Relaxed point defects in MoTe2As2 (P3)

Each is one defect in a periodic cell, named by the atoms that it adds and removes. Nearby atoms may have rearranged, and its site needn't be the most stable one. Unless it was free, the lattice is the bulk crystal's, which may come from another functional.

Te in place of one Mo atom (As42Mo20Te43, charge -3, atomic moments summing to 0.8 μB), relaxed in r2SCAN+rVV10:
105
Lattice="9.3962 0 -12.4373 -4.6981 8.1373 -12.4373 4.6981 8.1373 12.4373" pbc="T T T"
As 4.69 8.149 -19.415
As 5.363 6.218 -18.024
As 2.706 8.537 -17.972
As 6.016 9.677 -17.973
Te 7.809 12.224 -14.377
Te -0.617 9.007 -14.289
Te 5.24 10.017 -14.269
Te 6.734 3.089 -14.233
Te 6.037 6.58 -14.212
Te 2.642 7.696 -14.23
Mo 8.75 3.536 -12.436
Mo 5.364 4.624 -12.445
Mo 2.002 5.77 -12.437
Mo 8.062 6.96 -12.436
Mo -1.218 7.152 -12.438
Mo 4.63 8.112 -12.436
Mo 1.342 9.317 -12.442
Mo 7.182 10.348 -12.444
Mo 3.998 11.612 -12.434
Mo 6.605 13.854 -12.439
Te 6.728 3.092 -10.664
Te 3.347 4.219 -10.659
Te -0.041 5.387 -10.69
Te 6.024 6.574 -10.658
Te 8.749 8.924 -10.699
Te 7.433 15.842 -10.674
Te 9.411 5.451 -10.623
Te 2.644 7.71 -10.638
Te -0.609 9.005 -10.597
Te 5.254 10.009 -10.598
Te 2.001 11.244 -10.641
Te 4.658 13.541 -10.608
Te -3.16 6.841 -10.48
Te 7.8 12.219 -10.514
As 0.678 3.496 -6.987
As -2.012 5.828 -6.968
As 4.669 8.146 -6.984
As 11.371 10.465 -6.983
As 3.377 1.16 -6.869
As 6.688 2.331 -6.88
As 10.07 3.5 -6.895
As 4.027 4.631 -6.911
As 7.383 5.803 -6.94
As 1.323 6.989 -6.906
As 10.722 6.974 -6.948
As 8.056 9.318 -6.934
As 5.335 11.647 -6.879
As 8.708 12.78 -6.926
As 6.02 15.117 -6.882
As -1.313 9.328 -6.841
As 1.984 10.495 -6.787
As -0.657 12.754 -6.833
As 2.682 13.937 -6.826
As -1.348 3.874 -5.611
As 1.996 5.036 -5.552
As 5.353 6.232 -5.579
As 8.711 7.375 -5.558
As 6.027 9.672 -5.57
As 4.687 2.736 -5.471
As 8.048 3.898 -5.519
As 11.391 5.078 -5.508
As -0.695 7.344 -5.509
As 2.703 8.513 -5.513
As 9.389 10.863 -5.523
As 6.716 13.186 -5.507
As 4.026 15.515 -5.46
As -0.016 10.864 -5.371
As 3.362 12.025 -5.408
Te 1.556 14.976 -1.953
Te 0.693 2.017 -1.805
Te 6.699 3.104 -1.801
Te 3.374 4.285 -1.81
Te 9.355 5.4 -1.826
Te 0.018 5.452 -1.807
Te 6.061 6.578 -1.79
Te 2.731 7.697 -1.814
Te 12.13 7.69 -1.771
Te -0.656 8.921 -1.758
Te 8.767 8.874 -1.802
Te 5.413 10.023 -1.825
Te 2.095 11.13 -1.833
Te 8.05 12.365 -1.799
Te 4.658 13.525 -1.75
Mo 0.106 0.103 -0.005
Mo 2.728 2.363 -0.003
Mo 5.37 4.651 0.001
Mo 2.041 5.795 0.007
Mo 8.061 6.942 0.001
Mo 4.731 8.118 0.004
Mo 1.427 9.183 -0.009
Mo 10.777 9.273 -0.012
Mo 7.411 10.397 -0.009
Mo 4.125 11.503 -0.004
Te 0.154 13.417 -0.004
Te 0.701 2.006 1.808
Te 3.369 4.277 1.807
Te 6.052 6.575 1.804
Te 2.73 7.72 1.827
Te 8.777 8.876 1.781
Te 5.424 10.021 1.828
Te 2.077 11.172 1.764
As 4.698 8.119 5.452
As 2.688 8.549 6.839
As 5.335 6.244 6.938
As 6.003 9.696 6.855

Te in place of one As atom (As41Mo21Te43, charge -1), relaxed in r2SCAN+rVV10:
105
Lattice="9.3962 0 -12.4373 -4.6981 8.1373 -12.4373 4.6981 8.1373 12.4373" pbc="T T T"
Te 4.554 8.351 -19.953
As 2.691 8.469 -18.148
As 5.949 9.597 -18.127
As 5.465 5.718 -17.468
Te 6.721 3.111 -14.254
Te 3.373 4.273 -14.258
Te 2.705 7.75 -14.259
Te -0.65 8.917 -14.271
Te 6.082 6.615 -14.222
Te 5.387 10.089 -14.247
Te 8.066 12.405 -14.239
Mo 5.384 4.661 -12.459
Mo 2.022 5.822 -12.458
Mo -1.314 6.983 -12.458
Mo 4.71 8.152 -12.45
Mo 1.364 9.309 -12.471
Mo 4.042 11.638 -12.457
Mo 8.729 3.514 -12.449
Mo 8.085 6.991 -12.431
Mo 7.397 10.469 -12.441
Mo 6.716 13.943 -12.443
Te 6.722 3.125 -10.656
Te 3.363 4.272 -10.669
Te -3.327 6.601 -10.659
Te 6.049 6.6 -10.652
Te 2.696 7.762 -10.662
Te -0.646 8.93 -10.684
Te 5.377 10.081 -10.651
Te 2.022 11.254 -10.678
Te 0.016 5.438 -10.647
Te 9.416 5.436 -10.638
Te 8.756 8.928 -10.649
Te 8.064 12.404 -10.643
Te 4.702 13.564 -10.646
As 4.681 8.126 -7.008
As 5.938 15.038 -6.952
As 6.571 2.328 -6.878
As 0.702 3.448 -6.909
As 10.079 3.537 -6.898
As 3.987 4.623 -6.852
As 7.388 5.766 -6.903
As 1.266 6.945 -6.919
As 10.716 6.971 -6.856
As 8.019 9.235 -6.942
As -1.302 9.292 -6.872
As 1.944 10.46 -6.879
As 11.365 10.505 -6.857
As 5.364 11.606 -6.931
As 2.652 13.941 -6.873
As 3.342 1.162 -6.835
As -0.718 12.77 -6.834
As 8.792 12.854 -6.78
As -2.167 5.824 -6.707
As 5.35 6.232 -5.572
As 2.667 8.49 -5.594
As 6.013 9.647 -5.59
As 8.028 3.816 -5.528
As -1.345 3.89 -5.486
As 1.964 5.048 -5.512
As 8.677 7.343 -5.514
As -0.681 7.378 -5.463
As 9.334 10.861 -5.492
As 3.353 11.989 -5.53
As 6.672 13.176 -5.533
As 4.011 15.477 -5.489
As 4.62 2.736 -5.404
As 11.382 5.065 -5.438
As -0.038 10.857 -5.436
Te 0.664 1.96 -1.803
Te 6.729 3.113 -1.823
Te 3.371 4.289 -1.831
Te 0.009 5.443 -1.811
Te 9.409 5.437 -1.815
Te 6.07 6.612 -1.809
Te 12.092 7.748 -1.787
Te 2.696 7.752 -1.803
Te -0.658 8.927 -1.8
Te 8.743 8.924 -1.81
Te 5.37 10.095 -1.807
Te 2.025 11.253 -1.807
Te 4.712 13.569 -1.821
Te 1.362 14.743 -1.795
Mo 2.716 2.342 -0.051
Mo 0.018 0.015 -0.004
Mo 5.383 4.667 -0.031
Mo 2.024 5.817 -0.012
Mo 8.074 6.983 -0.009
Mo 4.714 8.149 -0.017
Mo 1.361 9.314 -0.014
Mo 10.753 9.32 -0.01
Mo 7.392 10.471 -0.02
Mo 4.041 11.643 -0.01
Mo 0.68 12.8 -0.009
Te 0.717 1.974 1.75
Te 3.373 4.264 1.762
Te 6.047 6.598 1.78
Te 2.704 7.76 1.783
Te 12.086 7.757 1.774
Te 8.739 8.925 1.777
Te 5.381 10.082 1.784
Te 2.029 11.257 1.779
As 4.667 8.135 5.515
As 5.322 6.217 6.924
As 2.665 8.561 6.914
As 6.012 9.666 6.92

Te in place of one As atom (As41Mo21Te43, charge -3), loosely relaxed in r2SCAN+rVV10:
105
Lattice="9.3962 0 -12.4373 -4.6981 8.1373 -12.4373 4.6981 8.1373 12.4373" pbc="T T T"
As 4.565 7.737 -19.952
As 5.397 6.278 -18.2
As 2.935 8.372 -18.242
Te 6.337 9.489 -17.181
Te 5.978 6.652 -14.268
Te 2.619 7.812 -14.25
Te 8.683 8.993 -14.261
Te 6.658 3.165 -14.247
Te 3.294 4.325 -14.239
Te -0.73 8.972 -14.231
Te 5.285 10.157 -14.184
Te 7.997 12.47 -14.231
Mo 5.314 4.719 -12.454
Mo 7.993 7.054 -12.477
Mo 9.341 0.065 -12.416
Mo 8.672 3.559 -12.446
Mo 1.949 5.882 -12.442
Mo -1.386 7.03 -12.428
Mo 4.634 8.177 -12.448
Mo 1.295 9.368 -12.443
Mo 7.342 10.518 -12.446
Mo 3.952 11.709 -12.399
Mo 6.649 14.001 -12.404
Te 6.656 3.18 -10.659
Te 3.297 4.329 -10.658
Te 9.329 5.515 -10.673
Te 5.994 6.647 -10.658
Te 8.67 8.967 -10.65
Te 10.005 2.009 -10.633
Te -0.045 5.49 -10.625
Te -3.408 6.652 -10.618
Te 2.635 7.819 -10.643
Te -0.719 8.978 -10.64
Te 5.318 10.117 -10.65
Te 1.932 11.312 -10.64
Te 7.991 12.449 -10.626
Te 4.64 13.629 -10.598
As 9.969 3.941 -7.327
As -1.905 5.736 -6.961
As 1.471 6.839 -7.031
As 4.812 8.018 -6.987
As 2.073 10.376 -7.013
As 5.492 11.525 -6.951
As 6.117 14.996 -6.997
As 6.769 2.221 -6.945
As 0.714 3.368 -6.863
As 8.85 12.577 -6.883
As -0.603 12.655 -6.879
As 2.742 13.874 -6.912
As 3.481 1.086 -6.811
As 4.159 4.504 -6.835
As 7.498 5.677 -6.812
As 10.829 6.874 -6.768
As -1.465 9.247 -6.773
As 11.46 10.369 -6.76
As 8.207 9.156 -6.743
As 2.783 8.438 -5.675
As 8.272 3.683 -5.626
As 11.4 4.817 -5.574
As 2.093 4.964 -5.563
As -0.537 7.293 -5.619
As 6.088 9.582 -5.551
As 3.432 11.89 -5.614
As 6.818 13.103 -5.59
As -1.284 3.851 -5.494
As 5.36 6.166 -5.482
As 0.114 10.73 -5.542
As 0.728 14.235 -5.533
As 4.107 15.375 -5.507
As 4.856 2.597 -5.426
As 8.807 7.196 -5.382
As 9.478 10.726 -5.334
Te 0.603 1.998 -1.786
Te 6.664 3.176 -1.793
Te 3.3 4.318 -1.807
Te -0.056 5.489 -1.825
Te 9.344 5.483 -1.776
Te 6.002 6.659 -1.779
Te 2.629 7.815 -1.798
Te 12.023 7.788 -1.763
Te 8.663 8.968 -1.795
Te 5.297 10.148 -1.787
Te 1.956 11.31 -1.781
Te 4.637 13.62 -1.799
Te 1.291 14.795 -1.771
Mo 2.621 2.385 0
Mo 5.304 4.715 -0.004
Mo 1.954 5.877 -0.018
Mo 8.01 7.038 0.021
Mo 4.642 8.201 0.002
Mo 1.292 9.361 0.01
Mo 10.676 9.37 -0.013
Mo 7.322 10.52 -0.004
Mo 3.975 11.695 0.017
Mo 0.606 12.857 0.015
Te 3.28 4.33 1.786
Te 5.977 6.651 1.803
Te 2.629 7.808 1.799
Te 12.017 7.831 1.809
Te 8.679 8.987 1.795
Te 5.315 10.13 1.804
Te 1.954 11.305 1.804
As 4.762 8.047 5.551
As 6.117 9.57 6.946
As 2.856 8.501 7.039

Te in place of one As atom (As111Mo56Te113, charge +1), relaxed in r2SCAN+rVV10:
280
Lattice="0 -16.2746 -12.4373 0 -16.2746 12.4373 -18.7923 0 -12.4373" pbc="T T T"
As -16.046 -18.65 -19.414
As -12.744 -17.439 -19.355
As -15.357 -15.069 -19.354
As -18.12 -12.701 -19.383
As -18.084 -18.274 -18.07
As -17.419 -14.668 -18.064
As -15.423 -20.551 -17.961
As -12.084 -19.369 -17.951
As -14.777 -17.06 -17.991
As -11.385 -15.891 -17.984
As -18.787 -21.724 -17.879
As -14.082 -13.545 -17.88
As -16.78 -11.211 -17.934
Te -16.106 -24.817 -14.225
Te -13.435 -22.47 -14.226
Te -16.777 -21.316 -14.24
Te -10.737 -20.152 -14.239
Te -14.091 -18.991 -14.243
Te -17.44 -17.824 -14.241
Te -8.039 -17.818 -14.225
Te -11.405 -16.677 -14.229
Te -14.759 -15.503 -14.244
Te -5.368 -15.5 -14.235
Te -18.127 -14.331 -14.242
Te -8.737 -14.33 -14.225
Te -12.078 -13.173 -14.24
Te -15.433 -12.011 -14.239
Te -9.395 -10.849 -14.238
Te -12.737 -9.678 -14.226
Te -16.106 -8.538 -14.226
Te -16.779 -5.037 -14.236
Mo -18.124 -19.76 -12.451
Mo -16.107 -13.956 -12.453
Mo -16.784 -26.744 -12.431
Mo -14.094 -24.413 -12.435
Mo -17.445 -23.25 -12.445
Mo -11.411 -22.091 -12.445
Mo -14.767 -20.917 -12.437
Mo -5.371 -20.919 -12.433
Mo -8.726 -19.759 -12.443
Mo -12.087 -18.605 -12.438
Mo -2.693 -18.609 -12.432
Mo -15.431 -17.442 -12.446
Mo -6.031 -17.439 -12.431
Mo -9.395 -16.274 -12.436
Mo -0.001 -16.275 -12.43
Mo -12.745 -15.113 -12.448
Mo -3.353 -15.108 -12.44
Mo -6.714 -13.952 -12.441
Mo -10.068 -12.778 -12.434
Mo -13.423 -11.621 -12.445
Mo -16.785 -10.469 -12.438
Mo -7.389 -10.467 -12.433
Mo -10.729 -9.302 -12.434
Mo -14.094 -8.138 -12.436
Mo -17.446 -6.976 -12.442
Mo -14.767 -4.642 -12.432
Mo -18.126 -3.488 -12.44
Te -10.057 -23.636 -10.652
Te -16.783 -21.303 -10.654
Te -7.388 -21.307 -10.65
Te -10.745 -20.158 -10.653
Te -17.455 -17.822 -10.652
Te -14.757 -15.503 -10.66
Te -18.119 -14.345 -10.655
Te -12.085 -13.169 -10.652
Te -2.689 -13.163 -10.651
Te -15.441 -12.023 -10.657
Te -10.056 -7.362 -10.652
Te -18.117 -30.609 -10.645
Te -15.435 -28.292 -10.649
Te -12.752 -25.959 -10.639
Te -16.104 -24.796 -10.638
Te -13.422 -22.477 -10.642
Te -14.096 -18.986 -10.637
Te -4.701 -18.993 -10.629
Te -8.058 -17.824 -10.639
Te -11.408 -16.662 -10.642
Te -2.019 -16.663 -10.644
Te -5.364 -15.498 -10.649
Te -8.726 -14.34 -10.639
Te -6.049 -12.017 -10.649
Te -9.396 -10.85 -10.629
Te -12.753 -9.687 -10.64
Te -16.105 -8.528 -10.641
Te -6.71 -8.521 -10.639
Te -13.42 -6.205 -10.64
Te -16.781 -5.035 -10.65
Te -14.087 -2.715 -10.632
Te -17.449 -1.555 -10.646
Te -0.012 -16.273 -7.209
As -14.099 -24.404 -6.963
As -4.704 -24.418 -6.966
As -9.41 -16.278 -6.964
As -14.095 -8.144 -6.969
As -4.71 -8.132 -6.97
As -12.091 -30.206 -6.867
As -8.72 -29.051 -6.904
As -14.761 -27.91 -6.866
As -5.37 -27.924 -6.875
As -11.403 -26.74 -6.901
As -17.461 -25.558 -6.89
As -8.066 -25.578 -6.902
As -1.329 -23.256 -6.86
As -10.724 -23.236 -6.873
As -16.807 -22.072 -6.874
As -7.411 -22.082 -6.874
As -13.428 -20.915 -6.902
As -4.035 -20.928 -6.899
As -0.692 -19.856 -6.904
As -10.077 -19.788 -6.872
As -16.108 -18.605 -6.905
As -6.729 -18.613 -6.893
As -3.438 -17.47 -6.929
As -12.769 -17.441 -6.9
As -15.425 -15.101 -6.873
As -6.041 -15.098 -6.862
As -12.11 -13.943 -6.873
As -2.77 -13.896 -6.901
As -18.124 -12.783 -6.902
As -8.735 -12.776 -6.898
As -14.768 -11.651 -6.873
As -5.39 -11.64 -6.861
As -11.41 -10.47 -6.904
As -2.024 -10.452 -6.907
As -17.464 -9.31 -6.898
As -8.073 -9.299 -6.902
As -10.721 -6.964 -6.878
As -16.803 -5.823 -6.879
As -7.41 -5.802 -6.88
As -13.408 -4.655 -6.911
As -10.062 -3.51 -6.882
As -2.083 -15.879 -5.61
As -8.735 -1.915 -5.551
As -8.07 -31.014 -5.547
As -10.723 -28.665 -5.502
As -7.388 -27.504 -5.505
As -13.427 -26.317 -5.541
As -4.038 -26.333 -5.544
As -10.072 -25.19 -5.503
As -0.679 -25.212 -5.497
As -16.087 -24.013 -5.537
As -6.695 -24.03 -5.543
As -12.769 -22.873 -5.542
As -3.379 -22.887 -5.538
As -15.436 -20.532 -5.506
As -6.044 -20.542 -5.501
As -12.096 -19.369 -5.503
As -2.693 -19.37 -5.517
As -18.135 -18.192 -5.546
As -8.754 -18.195 -5.537
As -14.778 -17.058 -5.505
As -5.408 -17.059 -5.49
As -11.401 -15.892 -5.542
As -17.472 -14.745 -5.545
As -8.09 -14.74 -5.54
As -14.102 -13.565 -5.452
As -10.744 -12.399 -5.504
As -1.345 -12.395 -5.532
As -16.788 -11.238 -5.503
As -7.409 -11.224 -5.496
As -13.435 -10.059 -5.545
As -4.048 -10.045 -5.542
As -10.08 -8.919 -5.505
As -0.687 -8.91 -5.503
As -16.085 -7.766 -5.543
As -6.701 -7.75 -5.545
As -12.766 -6.612 -5.545
As -3.381 -6.599 -5.548
As -9.401 -5.424 -5.456
As -6.041 -4.259 -5.512
As -9.403 -21.699 -5.45
As -4.732 -13.554 -5.433
Te -2.685 -29.447 -1.798
Te -6.041 -28.287 -1.799
Te 0.001 -27.125 -1.798
Te -3.345 -25.955 -1.787
Te -6.713 -24.814 -1.789
Te -10.065 -23.637 -1.801
Te -0.67 -23.64 -1.801
Te -13.436 -22.467 -1.787
Te -4.043 -22.47 -1.79
Te -7.384 -21.311 -1.803
Te -10.737 -20.15 -1.802
Te -1.344 -20.153 -1.806
Te -14.092 -18.988 -1.799
Te -4.701 -18.988 -1.806
Te -17.438 -17.818 -1.783
Te -8.042 -17.816 -1.789
Te -11.407 -16.676 -1.789
Te -2.016 -16.672 -1.804
Te -14.761 -15.502 -1.798
Te -5.37 -15.499 -1.802
Te -18.132 -14.333 -1.782
Te -8.739 -14.328 -1.788
Te -12.079 -13.173 -1.8
Te -2.685 -13.172 -1.807
Te -15.435 -12.015 -1.798
Te -6.041 -12.012 -1.803
Te -9.396 -10.849 -1.802
Te 0 -10.848 -1.805
Te -12.738 -9.68 -1.788
Te -3.344 -9.678 -1.791
Te -6.711 -8.539 -1.79
Te -10.064 -7.364 -1.801
Te -0.669 -7.364 -1.8
Te -4.041 -6.194 -1.788
Te -7.382 -5.037 -1.802
Te -1.344 -3.877 -1.8
Te -4.699 -2.714 -1.8
Mo -0.674 -29.051 0.005
Mo -4.03 -27.894 -0.002
Mo -1.336 -25.576 0.004
Mo -4.7 -24.411 0.002
Mo -8.048 -23.248 -0.007
Mo -11.411 -22.09 -0.007
Mo -2.017 -22.091 -0.01
Mo -5.371 -20.915 0
Mo -8.725 -19.757 -0.007
Mo -12.083 -18.604 0.003
Mo -2.691 -18.602 -0.009
Mo -15.424 -17.44 0.006
Mo -6.031 -17.438 0
Mo -9.393 -16.273 0.001
Mo 0.001 -16.275 -0.017
Mo -12.742 -15.112 -0.004
Mo -3.349 -15.11 -0.014
Mo -16.104 -13.954 -0.002
Mo -6.712 -13.952 -0.009
Mo -10.067 -12.778 0.004
Mo -0.669 -12.782 -0.009
Mo -13.422 -11.621 -0.004
Mo -4.027 -11.621 -0.01
Mo -7.388 -10.468 0.001
Mo -10.729 -9.302 0.004
Mo -1.335 -9.304 0.001
Mo -4.698 -8.139 0.001
Mo -8.048 -6.975 -0.006
Mo -2.017 -5.819 -0.005
Te -0.001 -27.119 1.807
Te -3.361 -25.956 1.798
Te -0.663 -23.633 1.784
Te -4.028 -22.475 1.795
Te -7.385 -21.303 1.785
Te -10.74 -20.158 1.785
Te -1.349 -20.154 1.778
Te -4.695 -18.986 1.801
Te -8.053 -17.822 1.796
Te -11.4 -16.661 1.798
Te -2.007 -16.66 1.785
Te -14.748 -15.502 1.783
Te -5.356 -15.499 1.782
Te -8.72 -14.339 1.797
Te -12.079 -13.166 1.788
Te -2.683 -13.168 1.779
Te -6.043 -12.02 1.783
Te 0 -10.856 1.801
Te -9.394 -10.849 1.808
Te -3.358 -9.689 1.796
Te -6.709 -8.526 1.797
Te -0.662 -7.368 1.786
Te -4.028 -6.208 1.798
Te -1.35 -3.889 1.784
As -4.031 -20.914 5.529
As -6.709 -18.604 5.527
As -3.37 -17.441 5.532
As -9.394 -16.272 5.464
As -0.006 -16.277 5.47
As -2.013 -10.477 5.535
As -1.333 -23.229 5.562
As -0.675 -19.783 5.561
As -6.025 -15.099 5.56
As -2.711 -13.946 5.562
As -2.697 -19.368 6.929
As -5.378 -17.057 6.927
As -1.999 -15.895 6.891
As -1.341 -12.406 6.931
As -0.008 -21.695 6.985
As -4.702 -13.564 6.983
Te -2.013 -16.675 10.654

As in place of one Te atom (As113Mo56Te111, charge -1), relaxed in r2SCAN+rVV10:
280
Lattice="0 -16.2746 -12.4373 0 -16.2746 12.4373 -18.7923 0 -12.4373" pbc="T T T"
As -16.101 -18.602 -19.325
As -12.766 -17.435 -19.331
As -18.777 -16.259 -19.35
As -15.442 -15.094 -19.257
As -18.111 -12.795 -19.288
As -18.127 -18.201 -17.959
As -11.387 -15.889 -17.978
As -15.428 -20.539 -17.94
As -12.085 -19.367 -17.941
As -14.766 -17.061 -17.917
As -17.471 -14.737 -17.886
As -14.087 -13.556 -17.868
As -16.778 -11.221 -17.918
Te -16.108 -24.807 -14.23
Te -13.438 -22.465 -14.228
Te -16.782 -21.29 -14.24
Te -10.742 -20.15 -14.24
Te -14.104 -18.978 -14.241
Te -17.456 -17.759 -14.207
Te -8.049 -17.817 -14.229
Te -11.431 -16.672 -14.227
Te -14.82 -15.478 -14.219
Te -5.373 -15.499 -14.241
Te -8.749 -14.33 -14.228
Te -12.103 -13.177 -14.241
Te -15.484 -12.054 -14.218
Te -18.786 -10.908 -14.219
Te -9.407 -10.85 -14.242
Te -12.761 -9.689 -14.227
Te -16.115 -8.551 -14.227
Te -16.782 -5.038 -14.241
As -18.131 -14.334 -14.025
Mo -16.787 -26.739 -12.438
Mo -14.094 -24.412 -12.439
Mo -17.445 -23.242 -12.449
Mo -11.411 -22.093 -12.448
Mo -14.764 -20.912 -12.438
Mo -5.371 -20.918 -12.439
Mo -8.728 -19.761 -12.447
Mo -18.128 -19.747 -12.442
Mo -12.093 -18.609 -12.438
Mo -15.427 -17.443 -12.426
Mo -6.036 -17.44 -12.439
Mo -9.405 -16.277 -12.441
Mo -18.772 -16.206 -12.396
Mo -12.76 -15.108 -12.441
Mo -3.354 -15.111 -12.447
Mo -16.181 -13.969 -12.404
Mo -6.719 -13.953 -12.448
Mo -10.081 -12.779 -12.439
Mo -13.437 -11.627 -12.442
Mo -16.787 -10.462 -12.425
Mo -7.395 -10.465 -12.439
Mo -10.742 -9.3 -12.44
Mo -14.105 -8.133 -12.438
Mo -17.442 -6.975 -12.446
Mo -14.771 -4.636 -12.438
Mo -18.124 -3.48 -12.447
Te -15.445 -28.29 -10.653
Te -10.057 -23.639 -10.657
Te -16.783 -21.294 -10.658
Te -7.386 -21.308 -10.656
Te -10.746 -20.158 -10.657
Te -5.365 -15.499 -10.657
Te -12.097 -13.168 -10.652
Te -2.692 -13.165 -10.655
Te -6.052 -12.018 -10.657
Te -10.066 -7.362 -10.659
Te -16.786 -5.03 -10.655
Te -18.125 -30.61 -10.643
Te -12.755 -25.96 -10.643
Te -16.107 -24.791 -10.645
Te -13.424 -22.475 -10.646
Te -14.095 -18.988 -10.627
Te -4.7 -18.989 -10.636
Te -17.452 -17.816 -10.632
Te -8.063 -17.823 -10.646
Te -11.418 -16.661 -10.646
Te -2.013 -16.661 -10.644
Te -14.765 -15.503 -10.642
Te -8.735 -14.34 -10.649
Te -15.453 -12.021 -10.644
Te -18.788 -10.856 -10.622
Te -9.407 -10.849 -10.639
Te -12.767 -9.688 -10.647
Te -16.108 -8.521 -10.634
Te -6.714 -8.52 -10.646
Te -13.429 -6.202 -10.646
Te -14.099 -2.71 -10.633
Te -17.456 -1.546 -10.642
Te -18.122 -14.342 -10.536
As -14.093 -24.413 -6.967
As -4.696 -24.412 -6.97
As -9.394 -16.275 -6.97
As -14.093 -8.137 -6.969
As -4.696 -8.138 -6.97
As -12.107 -30.216 -6.87
As -8.722 -29.053 -6.903
As -14.765 -27.924 -6.861
As -5.365 -27.923 -6.876
As -11.403 -26.743 -6.903
As -17.456 -25.581 -6.898
As -8.061 -25.577 -6.903
As -10.719 -23.236 -6.874
As -1.321 -23.236 -6.875
As -16.799 -22.079 -6.875
As -7.402 -22.078 -6.876
As -13.419 -20.916 -6.904
As -4.021 -20.915 -6.904
As -10.064 -19.785 -6.876
As -0.664 -19.781 -6.871
As -16.1 -18.606 -6.907
As -6.702 -18.606 -6.906
As -12.759 -17.439 -6.905
As -3.358 -17.437 -6.9
As -15.417 -15.098 -6.878
As -6.018 -15.099 -6.875
As -12.101 -13.941 -6.877
As -2.698 -13.942 -6.863
As -18.117 -12.776 -6.903
As -8.72 -12.779 -6.905
As -14.762 -11.648 -6.876
As -5.364 -11.648 -6.876
As -11.402 -10.469 -6.906
As -2.003 -10.472 -6.903
As -17.456 -9.302 -6.904
As -8.06 -9.303 -6.904
As -10.719 -6.962 -6.874
As -16.798 -5.803 -6.874
As -7.403 -5.804 -6.876
As -13.42 -4.641 -6.901
As -10.066 -3.51 -6.874
As -17.465 -14.741 -5.55
As -8.068 -31.015 -5.546
As -10.731 -28.673 -5.507
As -7.386 -27.506 -5.507
As -13.428 -26.326 -5.543
As -4.032 -26.329 -5.549
As -10.07 -25.194 -5.507
As -0.674 -25.195 -5.509
As -16.086 -24.028 -5.545
As -6.688 -24.029 -5.548
As -12.766 -22.877 -5.547
As -3.369 -22.878 -5.548
As -9.395 -21.699 -5.454
As 0.001 -21.699 -5.453
As -15.429 -20.535 -5.509
As -6.031 -20.536 -5.51
As -12.085 -19.367 -5.508
As -2.687 -19.368 -5.505
As -18.127 -18.192 -5.548
As -8.73 -18.191 -5.549
As -14.769 -17.056 -5.51
As -5.371 -17.057 -5.508
As -11.387 -15.891 -5.548
As -2.001 -15.892 -5.523
As -8.066 -14.741 -5.549
As -14.094 -13.562 -5.454
As -4.697 -13.561 -5.452
As -10.73 -12.399 -5.51
As -1.344 -12.393 -5.485
As -16.781 -11.229 -5.505
As -7.385 -11.231 -5.508
As -13.429 -10.054 -5.549
As -4.032 -10.053 -5.549
As -10.069 -8.92 -5.508
As -0.674 -8.92 -5.503
As -16.085 -7.754 -5.546
As -6.688 -7.754 -5.548
As -12.766 -6.604 -5.547
As -3.369 -6.603 -5.548
As -9.396 -5.424 -5.454
As -6.032 -4.261 -5.51
As -8.731 -1.916 -5.547
Te -2.688 -29.446 -1.804
Te -6.046 -28.286 -1.803
Te -0.001 -27.12 -1.805
Te -3.346 -25.95 -1.791
Te -6.716 -24.81 -1.792
Te -10.075 -23.637 -1.804
Te -0.672 -23.628 -1.803
Te -13.444 -22.468 -1.791
Te -4.041 -22.459 -1.791
Te -7.386 -21.305 -1.804
Te -10.743 -20.147 -1.804
Te -1.339 -20.131 -1.803
Te -14.099 -18.984 -1.805
Te -4.688 -18.971 -1.802
Te -17.44 -17.815 -1.791
Te -8.044 -17.813 -1.79
Te -11.414 -16.674 -1.791
Te -1.969 -16.64 -1.771
Te -14.768 -15.497 -1.802
Te -5.358 -15.497 -1.803
Te -18.136 -14.327 -1.791
Te -8.739 -14.331 -1.791
Te -12.084 -13.174 -1.803
Te -2.629 -13.192 -1.782
Te -15.438 -12.01 -1.803
Te -6.027 -12.023 -1.803
Te -9.395 -10.854 -1.805
Te -12.741 -9.68 -1.791
Te -3.332 -9.694 -1.79
Te -6.707 -8.546 -1.793
Te -10.066 -7.365 -1.804
Te -0.666 -7.382 -1.8
Te -4.038 -6.2 -1.791
Te -7.383 -5.04 -1.805
Te -1.342 -3.879 -1.804
Te -4.7 -2.714 -1.805
Mo -0.002 -32.545 -0.001
Mo -0.676 -29.05 -0.001
Mo -4.033 -27.893 -0.009
Mo -1.336 -25.572 -0.001
Mo -4.702 -24.407 -0.003
Mo -8.055 -23.246 -0.011
Mo -11.418 -22.086 -0.011
Mo -2.016 -22.081 -0.01
Mo -5.375 -20.907 -0.002
Mo -8.734 -19.755 -0.009
Mo -12.093 -18.602 0
Mo -2.685 -18.596 0.005
Mo -15.432 -17.434 0.002
Mo -6.038 -17.432 0
Mo -9.404 -16.274 -0.001
Mo -12.753 -15.11 -0.007
Mo -3.359 -15.113 0.002
Mo -6.717 -13.96 -0.01
Mo -16.113 -13.95 -0.008
Mo -10.075 -12.78 -0.001
Mo -0.626 -12.835 0.041
Mo -13.428 -11.62 -0.008
Mo -4.021 -11.625 -0.005
Mo -7.389 -10.474 -0.003
Mo -10.731 -9.304 -0.001
Mo -1.335 -9.314 0.007
Mo -4.695 -8.145 -0.002
Mo -8.048 -6.978 -0.011
Mo -2.013 -5.819 -0.012
Mo -2.692 -2.33 -0.002
Te -0.002 -27.12 1.803
Te -3.361 -25.956 1.792
Te -0.662 -23.628 1.778
Te -4.029 -22.469 1.789
Te -7.39 -21.301 1.78
Te -10.749 -20.155 1.782
Te -1.347 -20.146 1.785
Te -4.697 -18.978 1.8
Te -8.06 -17.821 1.793
Te -11.412 -16.66 1.795
Te -2.012 -16.651 1.807
Te -14.761 -15.496 1.788
Te -5.365 -15.499 1.789
Te -8.727 -14.34 1.792
Te -12.087 -13.167 1.785
Te -2.686 -13.174 1.793
Te -6.04 -12.026 1.779
Te -9.395 -10.852 1.802
Te -3.354 -9.695 1.797
Te -6.707 -8.53 1.79
Te -0.66 -7.369 1.779
Te -4.024 -6.208 1.788
Te -1.349 -3.885 1.78
As -4.022 -20.916 5.532
As -6.705 -18.606 5.532
As -3.363 -17.44 5.533
As -9.397 -16.274 5.471
As 0.001 -16.277 5.466
As -2.005 -10.469 5.53
As -1.321 -23.239 5.564
As -0.667 -19.785 5.562
As -6.021 -15.099 5.564
As -2.704 -13.942 5.561
As -2.688 -19.368 6.93
As -5.372 -17.057 6.93
As -1.991 -15.892 6.89
As -1.335 -12.398 6.929
As 0.001 -21.699 6.984
As -4.696 -13.562 6.984
Te -2.014 -16.675 10.645
